Relaxed surfaces of CdMg3S4 (P-4m2)

Miller indices refer to the conventional cell with roughly a = 4.0 Å, c = 11.3 Å. A slab's termination, or an adsorbate's site, needn't be the most stable one. Unless it was free, the lattice is the bulk crystal's, which may come from another functional.

A (100) slab (3 Cd, 9 Mg and 12 S atoms), relaxed in r2SCAN+rVV10 with the first 8 atoms held:
24
Lattice="4.0337 0 0 0 11.3648 0 0 0 24.4642" pbc="T T F"
Cd 0 0 11.224
S 2.017 1.526 11.224
Mg 0 5.682 11.224
S 2.017 7.073 11.224
Mg 2.017 2.902 13.241
S 0 4.292 13.241
Mg 2.017 8.463 13.241
S 0 9.839 13.241
S 2.017 1.631 7.079
S 2.017 7.102 7.124
Mg 0 5.957 7.528
Cd 0 0.356 7.612
Mg 2.017 8.431 9.141
Mg 2.017 2.881 9.156
S 0 4.261 9.237
S 0 9.817 9.202
S 2.017 1.477 15.234
Mg 0 5.669 15.304
S 2.017 7.07 15.252
Cd 0 11.299 15.351
Mg 2.017 3.191 16.919
Mg 2.017 8.788 16.94
S 0 4.343 17.329
S 0 9.913 17.452

A (114) slab (6 Cd, 18 Mg and 24 S atoms), relaxed in r2SCAN+rVV10:
48
Lattice="5.7045 0 0 0 16.1035 0 0 0 24.5942" pbc="T T F"
S 4.318 5.95 6.999
S 4.286 1.946 7.184
S 4.193 10.125 7.177
S 4.276 14.06 7.226
Mg 5.45 3.955 7.592
Cd 5.393 8.05 7.649
Mg 5.449 12.066 7.671
Mg 5.451 16.055 7.662
Cd 2.959 6.011 9.11
Mg 2.915 1.933 9.172
S 1.512 3.932 9.219
Mg 2.913 10.07 9.227
Mg 2.914 14.045 9.221
S 1.482 12.054 9.34
S 1.497 16.043 9.321
S 1.505 8.076 9.36
S 4.349 1.898 11.187
Cd 0.081 3.989 11.33
S 4.336 6.068 11.283
S 4.342 10.035 11.257
S 4.337 14.023 11.254
Mg 0.07 16.013 11.33
Mg 0.074 8.041 11.353
Mg 0.065 12.031 11.353
Mg 2.917 10.01 13.242
Mg 2.926 14 13.241
Cd 2.933 1.949 13.265
Mg 2.922 6.028 13.264
S 1.485 8.018 13.34
S 1.489 12.006 13.337
S 1.484 15.973 13.311
S 1.497 4.04 13.407
S 4.357 13.965 15.234
S 4.349 5.998 15.273
S 4.334 9.987 15.255
S 4.364 2.005 15.375
Mg 0.063 4.005 15.422
Mg 0.062 7.996 15.373
Mg 0.061 11.971 15.367
Cd 0.107 16.03 15.484
Mg 2.599 5.986 16.932
Mg 2.597 9.975 16.923
Cd 2.541 13.991 16.945
Mg 2.598 1.983 17.002
S 1.434 3.992 17.41
S 1.423 7.981 17.368
S 1.341 11.916 17.417
S 1.466 16.091 17.595

A (201) slab (6 Cd, 18 Mg and 24 S atoms), relaxed in r2SCAN+rVV10 with the first 18 atoms held:
48
Lattice="4.0337 0 0 0 23.0848 0 0 0 26.0521" pbc="T T F"
S 2.017 17.45 10.919
Mg 2.017 7.275 11.162
S 0 8.63 11.402
Cd 0 21.675 11.669
S 2.017 0.093 11.935
Mg 2.017 12.99 12.176
S 0 14.358 12.419
Mg 0 4.185 12.662
S 2.017 5.555 12.905
Mg 2.017 18.465 13.147
S 0 19.82 13.388
Cd 0 9.78 13.655
S 2.017 11.283 13.921
Mg 2.017 1.096 14.162
S 0 2.464 14.404
Mg 0 15.375 14.647
S 2.017 16.745 14.89
Mg 2.017 6.57 15.133
S 0 9.587 7.262
Mg 2.017 8.474 7.61
S 2.017 1.078 7.865
Cd 0 22.843 8.175
S 0 15.195 8.387
Mg 2.017 13.993 8.606
S 2.017 6.324 8.772
Mg 0 5.084 9.077
S 0 20.568 9.173
Mg 2.017 19.374 9.614
Cd 0 10.499 9.668
S 2.017 11.983 9.923
Mg 2.017 1.796 10.214
S 0 3.169 10.398
Mg 0 16.054 10.673
S 0 7.93 15.29
S 2.017 22.394 15.774
Cd 0 20.865 15.879
Mg 2.017 12.24 16.245
S 0 13.581 16.297
Mg 0 3.643 16.791
S 2.017 4.938 16.804
Cd 0 9.43 17.285
Mg 2.017 17.818 17.285
S 0 19.09 17.507
Mg 2.017 0.754 17.742
S 2.017 10.59 18.011
S 0 1.764 18.335
Mg 0 14.995 18.289
S 2.017 15.975 18.887
